Relaxed crystal structures

KCdCl3 (Pnma), relaxed in r2SCAN+rVV10:
{"group": "Pnma", "cell": {"a": 8.693, "b": 3.982, "c": 14.475}, "sites": [["K", "4c", 0.0762, 0.25, 0.1767], ["Cd", "4c", 0.3286, 0.25, 0.9438], ["Cl", "4c", 0.2037, 0.25, 0.787], ["Cl", "4c", 0.337, 0.25, 0.5102], ["Cl", "4c", 0.4772, 0.25, 0.1042]]}

ThClF3 (Pnma), relaxed in r2SCAN+rVV10:
{"group": "Pnma", "cell": {"a": 8.58, "b": 4.045, "c": 9.07}, "sites": [["Th", "4c", 0.8541, 0.25, 0.1516], ["F", "4c", 0.9782, 0.25, 0.9217], ["F", "4c", 0.1102, 0.25, 0.2413], ["F", "4c", 0.2605, 0.25, 0.9086], ["Cl", "4c", 0.1233, 0.25, 0.6147]]}

ThBrF3 (Pnma), relaxed in r2SCAN+rVV10:
{"group": "Pnma", "cell": {"a": 8.609, "b": 4.068, "c": 9.478}, "sites": [["Th", "4c", 0.8605, 0.25, 0.1511], ["F", "4c", 0.9767, 0.25, 0.9256], ["F", "4c", 0.1157, 0.25, 0.2392], ["F", "4c", 0.2554, 0.25, 0.9004], ["Br", "4c", 0.1167, 0.25, 0.6092]]}

RbCaI3 (Pnma), relaxed in r2SCAN+rVV10:
{"group": "Pnma", "cell": {"a": 10.349, "b": 4.631, "c": 17.026}, "sites": [["Rb", "4c", 0.0708, 0.25, 0.1763], ["Ca", "4c", 0.3331, 0.25, 0.944], ["I", "4c", 0.2051, 0.25, 0.7836], ["I", "4c", 0.3376, 0.25, 0.5108], ["I", "4c", 0.4764, 0.25, 0.1074]]}

ThIF3 (Pnma), relaxed in r2SCAN+rVV10:
{"group": "Pnma", "cell": {"a": 8.697, "b": 4.103, "c": 10.184}, "sites": [["Th", "4c", 0.8676, 0.25, 0.1486], ["F", "4c", 0.9824, 0.25, 0.9324], ["F", "4c", 0.1135, 0.25, 0.2375], ["F", "4c", 0.2526, 0.25, 0.8889], ["I", "4c", 0.1189, 0.25, 0.606]]}

Ca(OH)2 (Pnma), relaxed in r2SCAN+rVV10:
{"group": "Pnma", "cell": {"a": 9.298, "b": 3.628, "c": 5.736}, "sites": [["Ca", "4c", 0.1602, 0.25, 0.0966], ["O", "4c", 0.3977, 0.25, 0.3481], ["O", "4c", 0.3693, 0.25, 0.8638], ["H", "4c", 0.4091, 0.25, 0.1794], ["H", "4c", 0.473, 0.25, 0.8582]]}
